Relaxed crystal structures

SrBi2Se4 (R-3m), relaxed in HSE06+D3:
{"group": "R-3m", "cell": {"a": 4.167, "c": 38.96}, "sites": [["Sr", "3a", 0, 0, 0], ["Bi", "6c", 0, 0, 0.4295], ["Se", "6c", 0, 0, 0.1345], ["Se", "6c", 0, 0, 0.2861]]}

Bi4CdSe7 (P-3m1), relaxed in HSE06+D3:
{"group": "P-3m1", "cell": {"a": 4.081, "c": 21.919}, "sites": [["Bi", "2d", "1/3", "2/3", 0.1573], ["Bi", "2d", "1/3", "2/3", 0.413], ["Cd", "1a", 0, 0, 0], ["Se", "1b", 0, 0, 0.5], ["Se", "2c", 0, 0, 0.2275], ["Se", "2d", "1/3", "2/3", 0.6579], ["Se", "2d", "1/3", "2/3", 0.9308]]}

Sr2Bi2Se5 (P-3m1), relaxed in HSE06+D3:
{"group": "P-3m1", "cell": {"a": 4.211, "c": 16.516}, "sites": [["Sr", "2d", "1/3", "2/3", 0.1108], ["Bi", "2c", 0, 0, 0.3354], ["Se", "1a", 0, 0, 0], ["Se", "2d", "1/3", "2/3", 0.4245], ["Se", "2d", "1/3", "2/3", 0.779]]}

BiSbSe3 (R3m), relaxed in HSE06+D3:
{"group": "R3m", "cell": {"a": 4.032, "c": 28.043}, "sites": [["Bi", "3a", 0, 0, 0], ["Sb", "3a", 0, 0, 0.1993], ["Se", "3a", 0, 0, 0.3898], ["Se", "3a", 0, 0, 0.5978], ["Se", "3a", 0, 0, 0.8126]]}
